Relaxed surfaces of Mo3Ta4W2 (I4/mmm)

Miller indices refer to the conventional cell with roughly a = 3.2 Å, c = 28.9 Å. A slab's termination, or an adsorbate's site, needn't be the most stable one. Unless it was free, the lattice is the bulk crystal's, which may come from another functional.

A (110) slab (12 Mo, 16 Ta and 8 W atoms), relaxed in RPBE:
36
Lattice="4.5836 0 0 -2.2918 14.6041 0 0 0 21.7755" pbc="T T F"
Mo 0 0 7.472
Ta 2.292 1.623 7.545
Mo -0.001 3.281 7.471
Ta 2.291 4.862 7.513
Ta 0 9.742 7.513
Mo 2.293 11.323 7.471
Ta 0 12.981 7.545
W 0 6.573 7.557
W 2.291 8.031 7.557
Mo 2.292 0 9.734
Ta 0 1.623 9.723
Mo 2.291 3.257 9.733
Ta 0 4.848 9.728
W 2.292 6.53 9.744
W 0 8.074 9.744
Ta 2.292 9.756 9.728
Mo 0 11.347 9.733
Ta 2.292 12.981 9.723
Mo 0 0 12.041
Mo 0 3.257 12.043
Ta 2.292 4.848 12.048
W 0 6.53 12.031
W 2.292 8.074 12.031
Ta 0 9.756 12.048
Mo 2.292 11.347 12.043
Ta 2.292 1.623 12.052
Ta 0 12.981 12.052
Ta 0 1.623 14.231
W 2.292 6.573 14.219
W 0 8.031 14.219
Ta 2.292 12.981 14.231
Mo 2.292 0 14.304
Mo 2.291 3.281 14.304
Ta 0 4.862 14.263
Ta 2.292 9.742 14.263
Mo 0.001 11.323 14.304

A (110) slab with CO added as an adsorbate (1 C, 24 Mo, 1 O, 32 Ta and 16 W atoms), relaxed in RPBE with the first 36 atoms held:
74
Lattice="9.1673 0 0 -2.2918 14.6041 0 0 0 21.7755" pbc="T T F"
Mo 0 0 6.222
Mo 4.584 0 6.222
Mo -0.001 3.281 6.221
Mo 4.583 3.281 6.221
Mo 2.293 11.323 6.221
Mo 6.876 11.323 6.221
Ta 2.292 1.623 6.295
Ta 6.876 1.623 6.295
Ta 2.291 4.862 6.263
Ta 6.875 4.862 6.263
W 0 6.573 6.307
W 4.584 6.573 6.307
W 2.291 8.031 6.307
W 6.875 8.031 6.307
Ta 0 9.742 6.263
Ta 4.584 9.742 6.263
Ta 0 12.981 6.295
Ta 4.583 12.981 6.295
Mo 2.292 0 8.484
Mo 6.875 0 8.484
Ta 0 1.623 8.473
Ta 4.584 1.623 8.473
Mo 2.291 3.257 8.483
Mo 6.875 3.257 8.483
Ta 0 4.848 8.478
Ta 4.584 4.848 8.478
W 2.292 6.53 8.494
W 6.875 6.53 8.494
W 0 8.074 8.494
W 4.584 8.074 8.494
Ta 2.292 9.756 8.478
Ta 6.875 9.756 8.478
Mo 0 11.347 8.483
Mo 4.584 11.347 8.483
Ta 2.292 12.981 8.473
Ta 6.875 12.981 8.473
W 4.586 6.502 10.737
Mo 0.001 0.005 10.783
Mo 4.574 0 10.788
Ta 2.287 1.628 10.796
Ta 6.879 1.626 10.801
Mo 4.584 3.249 10.79
Mo 0.002 3.261 10.788
Ta 6.881 4.848 10.792
Ta 2.291 4.851 10.796
W 0.003 6.536 10.776
W 2.303 8.071 10.797
W 6.869 8.064 10.797
Ta 0.001 9.759 10.812
Ta 4.585 9.764 10.785
Mo 2.286 11.345 10.818
Mo 6.875 11.344 10.795
Ta -0.013 12.983 10.795
Ta 4.591 12.995 10.794
Mo 2.283 0.022 13.046
Mo 6.886 0.016 13.041
Ta -0.001 1.639 12.987
Ta 4.578 1.632 12.971
Mo 6.882 3.292 13.044
Ta -0.001 4.862 13.01
Ta 4.586 4.908 12.994
W 2.275 6.576 12.976
W 6.9 6.571 12.989
W 4.584 8.032 13.017
W 0.002 8.052 12.976
Ta 2.253 13.01 12.968
Ta 6.858 12.983 12.988
Mo 2.293 3.291 13.057
Ta 6.885 9.74 13.061
Ta 2.248 9.759 13.117
Mo 4.614 11.334 13.065
Mo -0.054 11.357 13.084
C 4.26 9.507 14.322
O 3.542 10.409 14.936

A (110) slab with CO added as an adsorbate (1 C, 24 Mo, 1 O, 32 Ta and 16 W atoms), relaxed in RPBE with the first 36 atoms held:
74
Lattice="9.1673 0 0 -2.2918 14.6041 0 0 0 21.7755" pbc="T T F"
Mo 0 0 6.222
Mo 4.584 0 6.222
Mo -0.001 3.281 6.221
Mo 4.583 3.281 6.221
Mo 2.293 11.323 6.221
Mo 6.876 11.323 6.221
Ta 2.292 1.623 6.295
Ta 6.876 1.623 6.295
Ta 2.291 4.862 6.263
Ta 6.875 4.862 6.263
W 0 6.573 6.307
W 4.584 6.573 6.307
W 2.291 8.031 6.307
W 6.875 8.031 6.307
Ta 0 9.742 6.263
Ta 4.584 9.742 6.263
Ta 0 12.981 6.295
Ta 4.583 12.981 6.295
Mo 2.292 0 8.484
Mo 6.875 0 8.484
Ta 0 1.623 8.473
Ta 4.584 1.623 8.473
Mo 2.291 3.257 8.483
Mo 6.875 3.257 8.483
Ta 0 4.848 8.478
Ta 4.584 4.848 8.478
W 2.292 6.53 8.494
W 6.875 6.53 8.494
W 0 8.074 8.494
W 4.584 8.074 8.494
Ta 2.292 9.756 8.478
Ta 6.875 9.756 8.478
Mo 0 11.347 8.483
Mo 4.584 11.347 8.483
Ta 2.292 12.981 8.473
Ta 6.875 12.981 8.473
W -0.001 6.506 10.745
Mo 4.587 0.002 10.785
Mo 9.162 0.001 10.785
Ta 2.293 1.632 10.8
Ta 6.874 1.623 10.796
Mo -0.001 3.252 10.791
Mo 4.585 3.259 10.789
Ta 6.875 4.848 10.793
Ta 2.293 4.853 10.795
W 4.585 6.531 10.778
W 2.281 8.069 10.795
W 6.887 8.069 10.795
Ta 0 9.765 10.784
Ta 4.584 9.756 10.802
Mo 2.284 11.343 10.804
Mo 6.882 11.345 10.804
Ta 0.001 13.009 10.791
Ta 4.582 12.978 10.794
Mo 2.29 0.018 13.034
Mo 6.874 0.011 13.047
Ta -0.001 1.635 12.975
Ta 4.582 1.631 12.983
Mo 2.292 3.307 13.046
Ta -0.006 4.914 12.998
Ta 4.587 4.863 13.011
W 2.306 6.578 12.989
W 6.861 6.574 12.988
W 4.585 8.041 12.971
W -0.001 8.064 13.047
Ta 2.318 9.733 13.045
Ta 6.849 9.73 13.045
Ta 2.305 12.984 12.98
Ta 6.866 12.984 12.977
Mo 6.88 3.287 13.055
Mo -0.001 11.324 13.102
Mo 4.583 11.345 13.079
C 0.002 9.527 14.442
O 0.009 10.43 15.309

A (110) slab with CO added as an adsorbate (1 C, 24 Mo, 1 O, 32 Ta and 16 W atoms), relaxed in RPBE with the first 36 atoms held:
74
Lattice="9.1673 0 0 -2.2918 14.6041 0 0 0 21.7755" pbc="T T F"
Mo 0 0 6.222
Mo 4.584 0 6.222
Mo -0.001 3.281 6.221
Mo 4.583 3.281 6.221
Mo 2.293 11.323 6.221
Mo 6.876 11.323 6.221
Ta 2.292 1.623 6.295
Ta 6.876 1.623 6.295
Ta 2.291 4.862 6.263
Ta 6.875 4.862 6.263
W 0 6.573 6.307
W 4.584 6.573 6.307
W 2.291 8.031 6.307
W 6.875 8.031 6.307
Ta 0 9.742 6.263
Ta 4.584 9.742 6.263
Ta 0 12.981 6.295
Ta 4.583 12.981 6.295
Mo 2.292 0 8.484
Mo 6.875 0 8.484
Ta 0 1.623 8.473
Ta 4.584 1.623 8.473
Mo 2.291 3.257 8.483
Mo 6.875 3.257 8.483
Ta 0 4.848 8.478
Ta 4.584 4.848 8.478
W 2.292 6.53 8.494
W 6.875 6.53 8.494
W 0 8.074 8.494
W 4.584 8.074 8.494
Ta 2.292 9.756 8.478
Ta 6.875 9.756 8.478
Mo 0 11.347 8.483
Mo 4.584 11.347 8.483
Ta 2.292 12.981 8.473
Ta 6.875 12.981 8.473
Mo 0.006 0 10.813
Mo 4.574 0 10.816
Ta 2.298 1.634 10.809
Ta 6.873 1.622 10.807
Mo 0 3.27 10.778
Mo 4.586 3.26 10.783
Ta 2.296 4.853 10.792
Ta 6.871 4.851 10.79
W 0 6.529 10.779
W 4.586 6.532 10.776
W 2.294 8.072 10.778
W 6.877 8.074 10.778
Ta 0.005 9.751 10.793
Ta 4.582 9.754 10.79
Mo 2.296 11.344 10.784
Mo 6.877 11.335 10.778
Ta 0.009 12.969 10.81
Ta 4.584 12.984 10.807
Ta 4.625 1.644 13.001
Ta -0.014 1.686 12.995
Mo 2.32 3.291 13.047
Ta -0.004 4.853 13.002
Ta 4.584 4.881 13.012
W 2.296 6.572 12.966
W 6.878 6.582 12.972
W 0 8.026 12.965
W 4.591 8.028 12.97
Ta 2.293 9.725 13.012
Ta 6.877 9.75 13.004
Mo 0.029 11.313 13.046
Ta 6.866 12.916 12.995
Ta 2.334 12.961 13
Mo 6.852 -0.001 13.075
Mo 6.84 3.306 13.055
Mo 4.55 11.297 13.054
Mo 2.328 0.001 13.153
C 0.791 -0.001 14.36
O 8.673 0.005 14.655

A (109) slab (12 Mo, 16 Ta and 8 W atoms), relaxed in RPBE:
36
Lattice="3.2411 0 0 -1.6206 20.6398 0 0 0 21.8486" pbc="T T F"
Mo 1.621 0.025 7.513
Mo 1.621 4.604 7.507
Ta 0 6.902 7.549
Mo 1.621 9.223 7.514
Ta 0 11.494 7.521
Ta 0 2.308 7.564
W 1.621 13.833 7.621
W 0 15.997 7.57
Ta 1.621 18.36 7.571
Ta 0 4.608 9.745
Ta 0 9.2 9.729
Ta 0 0.021 9.762
Mo 1.621 2.314 9.767
Mo 1.621 6.912 9.751
W 1.621 11.521 9.797
W 0 13.746 9.777
Ta 1.621 16.086 9.815
Mo 0 18.369 9.769
Ta 0 6.898 12.034
Mo 1.621 0.03 12.081
Ta 0 2.323 12.087
Mo 1.621 4.615 12.08
W 1.621 9.238 12.071
W 0 11.463 12.052
Ta 1.621 13.784 12.119
Mo 0 16.072 12.098
Ta 1.621 18.375 12.104
W 0 9.151 14.227
Ta 0 0.036 14.285
Mo 1.621 2.319 14.335
Ta 0 4.623 14.278
W 1.621 6.987 14.278
Ta 1.621 11.49 14.328
Mo 0 13.76 14.335
Ta 1.621 16.081 14.299
Mo 0 18.38 14.342

A (109) slab with CO added as an adsorbate (1 C, 24 Mo, 1 O, 32 Ta and 16 W atoms), relaxed in RPBE with the first 36 atoms held:
74
Lattice="6.4823 0 0 -1.6206 20.6398 0 0 0 21.8486" pbc="T T F"
Mo 1.621 0.025 6.263
Mo 4.862 0.025 6.263
Ta 0 2.308 6.314
Ta 3.241 2.308 6.314
Mo 1.621 4.604 6.257
Mo 4.862 4.604 6.257
Ta 0 6.902 6.299
Ta 3.241 6.902 6.299
Mo 1.621 9.223 6.264
Mo 4.862 9.223 6.264
Ta 0 11.494 6.271
Ta 3.241 11.494 6.271
W 0 15.997 6.32
W 3.241 15.997 6.32
Ta 1.621 18.36 6.321
Ta 4.862 18.36 6.321
W 1.621 13.833 6.371
W 4.862 13.833 6.371
Ta 0 0.021 8.512
Ta 3.241 0.021 8.512
Mo 1.621 2.314 8.517
Mo 4.862 2.314 8.517
Ta 0 4.608 8.495
Ta 3.241 4.608 8.495
Mo 1.621 6.912 8.501
Mo 4.862 6.912 8.501
Ta 0 9.2 8.479
Ta 3.241 9.2 8.479
W 1.621 11.521 8.547
W 4.862 11.521 8.547
W 0 13.746 8.527
W 3.241 13.746 8.527
Mo 0 18.369 8.519
Mo 3.241 18.369 8.519
Ta 1.621 16.086 8.565
Ta 4.862 16.086 8.565
Mo 4.861 0.059 10.817
Ta 0.002 2.335 10.82
Ta 3.239 2.335 10.821
Mo 1.62 4.618 10.819
Mo 4.862 4.617 10.821
Ta -0.001 6.893 10.78
Ta 3.241 6.893 10.779
W 1.62 9.231 10.816
W 4.862 9.231 10.816
W 3.241 11.447 10.795
W 0 11.457 10.799
Mo 3.241 16.068 10.818
Mo 1.62 0.034 10.854
Ta 1.619 13.773 10.878
Ta 4.863 13.773 10.878
Mo -0.001 16.077 10.868
Ta 1.627 18.394 10.863
Ta 4.854 18.394 10.862
Ta 3.257 0.117 13.048
Ta 6.464 0.119 13.045
Ta 0.002 4.621 13.028
Ta 3.239 4.627 13.027
W 1.623 6.979 13.024
W 4.859 6.979 13.03
W 0 9.133 12.972
W 3.242 9.135 12.974
Ta 1.694 16.064 13.046
Ta 4.788 16.064 13.048
Mo 3.24 18.45 13.048
Mo 4.861 2.344 13.092
Mo 1.619 2.36 13.097
Ta 1.608 11.468 13.078
Ta 4.874 11.465 13.075
Mo 0.001 13.713 13.095
Mo 3.241 13.665 13.079
Mo -0.001 18.428 13.198
C 0 16.871 14.378
O -0.001 15.563 14.632

A (109) slab with CO added as an adsorbate (1 C, 24 Mo, 1 O, 32 Ta and 16 W atoms), relaxed in RPBE with the first 36 atoms held:
74
Lattice="6.4823 0 0 -1.6206 20.6398 0 0 0 21.8486" pbc="T T F"
Mo 1.621 0.025 6.263
Mo 4.862 0.025 6.263
Ta 0 2.308 6.314
Ta 3.241 2.308 6.314
Mo 1.621 4.604 6.257
Mo 4.862 4.604 6.257
Ta 0 6.902 6.299
Ta 3.241 6.902 6.299
Mo 1.621 9.223 6.264
Mo 4.862 9.223 6.264
Ta 0 11.494 6.271
Ta 3.241 11.494 6.271
W 0 15.997 6.32
W 3.241 15.997 6.32
Ta 1.621 18.36 6.321
Ta 4.862 18.36 6.321
W 1.621 13.833 6.371
W 4.862 13.833 6.371
Ta 0 0.021 8.512
Ta 3.241 0.021 8.512
Mo 1.621 2.314 8.517
Mo 4.862 2.314 8.517
Ta 0 4.608 8.495
Ta 3.241 4.608 8.495
Mo 1.621 6.912 8.501
Mo 4.862 6.912 8.501
Ta 0 9.2 8.479
Ta 3.241 9.2 8.479
W 1.621 11.521 8.547
W 4.862 11.521 8.547
W 0 13.746 8.527
W 3.241 13.746 8.527
Mo 0 18.369 8.519
Mo 3.241 18.369 8.519
Ta 1.621 16.086 8.565
Ta 4.862 16.086 8.565
Mo 1.62 0.023 10.827
Mo 4.861 0.014 10.821
Ta 0 2.307 10.845
Ta 3.241 2.307 10.844
Mo 1.62 4.612 10.845
Mo 4.862 4.611 10.793
Ta 0 6.906 10.794
Ta 3.241 6.906 10.795
W 1.621 9.241 10.836
W 4.861 9.257 10.811
W 0.001 11.473 10.796
W 3.239 11.473 10.797
Mo 0 16.074 10.844
Mo 3.241 16.073 10.843
Ta 1.62 18.373 10.842
Ta 4.862 18.372 10.842
Ta 1.621 13.79 10.86
Ta 4.862 13.79 10.86
Ta 0.011 0.003 13.038
Ta 3.228 0.008 13.042
Ta -0.078 4.612 13.027
Ta 3.318 4.612 13.026
W 4.862 7.048 13.01
W -0.02 9.205 12.974
W 3.261 9.205 12.976
Ta 1.625 16.082 13.045
Ta 4.857 16.085 13.049
Mo 4.861 2.233 13.076
Mo 1.621 2.274 13.106
W 1.62 7.01 13.145
Ta 1.618 11.527 13.084
Ta 4.862 11.522 13.078
Mo 0.003 13.766 13.078
Mo 3.238 13.772 13.079
Mo -0.001 18.375 13.088
Mo 3.241 18.364 13.094
C 1.62 5.444 14.339
O 1.62 4.151 14.635

A (109) slab with CO added as an adsorbate (1 C, 24 Mo, 1 O, 32 Ta and 16 W atoms), relaxed in RPBE with the first 36 atoms held:
74
Lattice="6.4823 0 0 -1.6206 20.6398 0 0 0 21.8486" pbc="T T F"
Mo 1.621 0.025 6.263
Mo 4.862 0.025 6.263
Ta 0 2.308 6.314
Ta 3.241 2.308 6.314
Mo 1.621 4.604 6.257
Mo 4.862 4.604 6.257
Ta 0 6.902 6.299
Ta 3.241 6.902 6.299
Mo 1.621 9.223 6.264
Mo 4.862 9.223 6.264
Ta 0 11.494 6.271
Ta 3.241 11.494 6.271
W 0 15.997 6.32
W 3.241 15.997 6.32
Ta 1.621 18.36 6.321
Ta 4.862 18.36 6.321
W 1.621 13.833 6.371
W 4.862 13.833 6.371
Ta 0 0.021 8.512
Ta 3.241 0.021 8.512
Mo 1.621 2.314 8.517
Mo 4.862 2.314 8.517
Ta 0 4.608 8.495
Ta 3.241 4.608 8.495
Mo 1.621 6.912 8.501
Mo 4.862 6.912 8.501
Ta 0 9.2 8.479
Ta 3.241 9.2 8.479
W 1.621 11.521 8.547
W 4.862 11.521 8.547
W 0 13.746 8.527
W 3.241 13.746 8.527
Mo 0 18.369 8.519
Mo 3.241 18.369 8.519
Ta 1.621 16.086 8.565
Ta 4.862 16.086 8.565
Mo 1.622 0.044 10.846
Mo 4.86 0.044 10.847
Ta 0 2.348 10.816
Ta 3.241 2.33 10.826
Mo 1.621 4.62 10.819
Mo 4.861 4.62 10.819
Ta 0 6.894 10.778
Ta 3.241 6.892 10.777
W 1.621 9.232 10.815
W 4.862 9.232 10.814
W 0.001 11.451 10.796
W 3.24 11.451 10.796
Ta 4.862 18.377 10.81
Ta 1.62 13.776 10.879
Ta 4.862 13.765 10.858
Mo -0.001 16.061 10.869
Mo 3.242 16.061 10.869
Ta 1.621 18.371 10.869
Ta -0.001 0.158 13.02
Ta 0 4.64 13.036
Ta 3.24 4.635 13.029
W 1.62 6.981 13.024
W 4.862 6.981 13.026
W -0.001 9.138 12.972
W 3.242 9.141 12.971
Ta 4.862 16.011 13.023
Ta 3.239 0.094 13.075
Mo 1.631 2.362 13.088
Mo 4.85 2.363 13.088
Ta 1.62 11.462 13.083
Ta 4.862 11.462 13.08
Mo -0.014 13.683 13.091
Mo 3.255 13.682 13.09
Mo -0.073 18.37 13.096
Mo 3.314 18.37 13.097
Ta 1.621 15.981 13.176
C 1.62 17.703 14.329
O 1.621 19.021 14.59
